Relaxed structures: Ti5Ir3

One point defect at a time was put into Ti5Ir3: H interstitial; N interstitial. The perfect cell has 32 atoms. Its lattice was held, and the atoms relaxed.

Ti5Ir3 (P63/mcm), relaxed in r2SCAN (VASP):
{"group": "P6_3/mcm", "cell": {"a": 7.588, "c": 5.094}, "sites": [["Ir", "6g", 0, 0.3985, 0.75], ["Ti", "4d", "1/3", "2/3", 0], ["Ti", "6g", 0, 0.2375, 0.25]]}

Ti5Ir3 (P63/mcm), relaxed in PBEsol (Quantum ESPRESSO):
{"group": "P6_3/mcm", "cell": {"a": 7.545, "c": 5.026}, "sites": [["Ir", "6g", 0, 0.3983, 0.75], ["Ti", "4d", "1/3", "2/3", 0], ["Ti", "6g", 0, 0.2369, 0.25]]}

A neutral H interstitial in Ti5Ir3 (P63/mcm), 32-atom cell, relaxed in r2SCAN (VASP):
{"group": "P-31m", "cell": {"a": 7.588, "c": 10.189}, "sites": [["H", "1a", 0, 0, 0], ["Ir", "6k", 0, 0.3991, 0.3746], ["Ir", "6k", 0, 0.4003, 0.8751], ["Ti", "2c", "1/3", "2/3", 0], ["Ti", "2d", "1/3", "2/3", 0.5], ["Ti", "4h", "1/3", "2/3", 0.2498], ["Ti", "6k", 0, 0.238, 0.6247], ["Ti", "6k", 0, 0.2408, 0.1263]]}

A neutral H interstitial in Ti5Ir3 (P63/mcm), 32-atom cell, relaxed in PBEsol (Quantum ESPRESSO):
{"group": "P-31m", "cell": {"a": 7.545, "c": 10.052}, "sites": [["H", "1a", 0, 0, 0], ["Ir", "6k", 0, 0.399, 0.3747], ["Ir", "6k", 0, 0.4, 0.8751], ["Ti", "2c", "1/3", "2/3", 0], ["Ti", "2d", "1/3", "2/3", 0.5], ["Ti", "4h", "1/3", "2/3", 0.2497], ["Ti", "6k", 0, 0.2375, 0.6248], ["Ti", "6k", 0, 0.24, 0.1262]]}

A neutral N interstitial in Ti5Ir3 (P63/mcm), 32-atom cell, relaxed in r2SCAN (VASP):
{"group": "P-31m", "cell": {"a": 7.588, "c": 10.189}, "sites": [["Ir", "6k", 0, 0.3979, 0.3758], ["Ir", "6k", 0, 0.4069, 0.8743], ["N", "1a", 0, 0, 0], ["Ti", "2c", "1/3", "2/3", 0], ["Ti", "2d", "1/3", "2/3", 0.5], ["Ti", "4h", "1/3", "2/3", 0.2494], ["Ti", "6k", 0, 0.2299, 0.1214], ["Ti", "6k", 0, 0.2389, 0.6255]]}

A neutral N interstitial in Ti5Ir3 (P63/mcm), 32-atom cell, relaxed in PBEsol (Quantum ESPRESSO):
{"group": "P-31m", "cell": {"a": 7.545, "c": 10.052}, "sites": [["Ir", "6k", 0, 0.3975, 0.3757], ["Ir", "6k", 0, 0.4066, 0.8743], ["N", "1a", 0, 0, 0], ["Ti", "2c", "1/3", "2/3", 0], ["Ti", "2d", "1/3", "2/3", 0.5], ["Ti", "4h", "1/3", "2/3", 0.2495], ["Ti", "6k", 0, 0.2293, 0.1213], ["Ti", "6k", 0, 0.2382, 0.6254]]}
